Relaxed structures: Au(001) on Li3PO4(010) (lithiophosphate structure)

The metal film is strained to fit the substrate, and the learned potential PET-MAD placed it. DFT then relaxed the substrate's upper half and the film's two nearest planes, with the rest of the film rigid.

The substrate's slab alone (36 Li, 48 O and 12 P atoms), relaxed in r2SCAN+rVV10:
96
Lattice="0 6.0561 0 -14.4422 0 0 0 0 28.2096" pbc="T T F"
O -12.506 1.28 5.5
O -7.692 1.28 5.5
O -2.878 1.28 5.5
O -12.505 4.775 5.501
O -7.691 4.775 5.501
O -2.877 4.775 5.501
Li -14.364 1.495 5.554
Li -9.55 1.495 5.554
Li -4.736 1.495 5.554
Li -14.364 4.559 5.559
Li -9.55 4.559 5.559
Li -4.736 4.559 5.559
P -12.002 0 6.186
O -10.448 0.001 6.161
P -7.188 0 6.186
O -5.634 0.001 6.161
P -2.374 0 6.186
O -0.82 0.001 6.161
Li -12.035 3.028 6.254
Li -7.221 3.028 6.254
Li -2.407 3.028 6.254
O -10.067 3.028 6.551
O -5.253 3.028 6.551
O -0.439 3.028 6.551
O -12.467 6.055 7.674
O -7.653 6.055 7.674
O -2.839 6.055 7.674
Li -14.439 0 7.948
Li -9.625 0 7.948
Li -4.811 0 7.948
P -14.391 3.028 8.024
O -12.854 3.029 8.049
P -9.577 3.028 8.024
O -8.04 3.029 8.049
P -4.763 3.028 8.024
O -3.226 3.029 8.049
O -10.096 1.761 8.741
O -5.282 1.761 8.741
O -0.468 1.761 8.741
O -10.096 4.295 8.741
O -5.282 4.295 8.741
O -0.468 4.295 8.741
Li -12.027 1.497 8.813
Li -7.213 1.497 8.813
Li -2.399 1.497 8.813
Li -12.027 4.559 8.813
Li -7.213 4.559 8.813
Li -2.399 4.559 8.813
Li -14.434 1.531 10.603
Li -9.62 1.531 10.603
Li -4.806 1.531 10.603
Li -14.434 4.525 10.603
Li -9.62 4.525 10.603
Li -4.806 4.525 10.603
O -12.503 1.267 10.675
O -7.689 1.267 10.675
O -2.875 1.267 10.675
O -12.503 4.789 10.675
O -7.689 4.789 10.675
O -2.875 4.789 10.675
P -11.984 0 11.391
O -10.447 0.001 11.368
P -7.17 0 11.391
O -5.633 0.001 11.368
P -2.356 0 11.391
O -0.819 0.001 11.368
Li -12.037 3.027 11.466
Li -7.223 3.027 11.466
Li -2.409 3.027 11.466
O -10.06 3.028 11.741
O -5.246 3.028 11.741
O -0.432 3.028 11.741
O -12.474 0 12.865
O -7.66 0 12.865
O -2.846 0 12.865
Li -9.627 0 13.162
Li -4.813 0 13.162
Li 0.001 0 13.162
P -14.411 3.029 13.229
P -9.596 3.029 13.229
P -4.782 3.029 13.229
O -12.856 3.029 13.258
O -8.042 3.029 13.258
O -3.228 3.029 13.258
Li -11.958 1.532 13.862
Li -7.144 1.532 13.862
Li -2.33 1.532 13.862
O -10.101 1.748 13.915
O -5.287 1.748 13.915
O -0.473 1.748 13.915
O -10.102 4.309 13.914
O -5.288 4.309 13.914
O -0.474 4.309 13.914
Li -11.959 4.525 13.863
Li -7.145 4.525 13.863
Li -2.331 4.525 13.863

The strained film alone (40 Au atoms), relaxed in r2SCAN+rVV10:
40
Lattice="0 6.0561 0 -14.4422 0 0 0 0 28.2096" pbc="T T F"
Au -12.728 1.489 16.376
Au -9.84 1.489 16.376
Au -6.952 1.489 16.376
Au -4.063 1.489 16.376
Au -1.175 1.489 16.376
Au -12.728 4.517 16.376
Au -9.84 4.517 16.376
Au -6.952 4.517 16.376
Au -4.063 4.517 16.376
Au -1.175 4.517 16.376
Au -14.17 3.006 18.32
Au -11.282 3.006 18.32
Au -8.393 3.006 18.32
Au -5.505 3.006 18.32
Au -2.617 3.006 18.32
Au -14.17 6.034 18.32
Au -11.282 6.034 18.32
Au -8.393 6.034 18.32
Au -5.505 6.034 18.32
Au -2.617 6.034 18.32
Au -12.721 1.497 20.288
Au -9.833 1.497 20.288
Au -6.944 1.497 20.288
Au -4.056 1.497 20.288
Au -1.167 1.497 20.288
Au -12.721 4.525 20.288
Au -9.833 4.525 20.288
Au -6.944 4.525 20.288
Au -4.056 4.525 20.288
Au -1.167 4.525 20.288
Au -14.165 3.011 22.338
Au -11.277 3.011 22.338
Au -8.389 3.011 22.338
Au -5.5 3.011 22.338
Au -2.612 3.011 22.338
Au -14.165 6.039 22.338
Au -11.277 6.039 22.338
Au -8.389 6.039 22.338
Au -5.5 6.039 22.338
Au -2.612 6.039 22.338
